Relaxed crystal structures

V3SiC2 (P63/mmc), relaxed in PBEsol:
{"group": "P6_3/mmc", "cell": {"a": 2.898, "c": 16.937}, "sites": [["V", "2a", 0, 0, 0], ["V", "4f", "1/3", "2/3", 0.136], ["Si", "2b", 0, 0, 0.25], ["C", "4f", "1/3", "2/3", 0.5718]]}
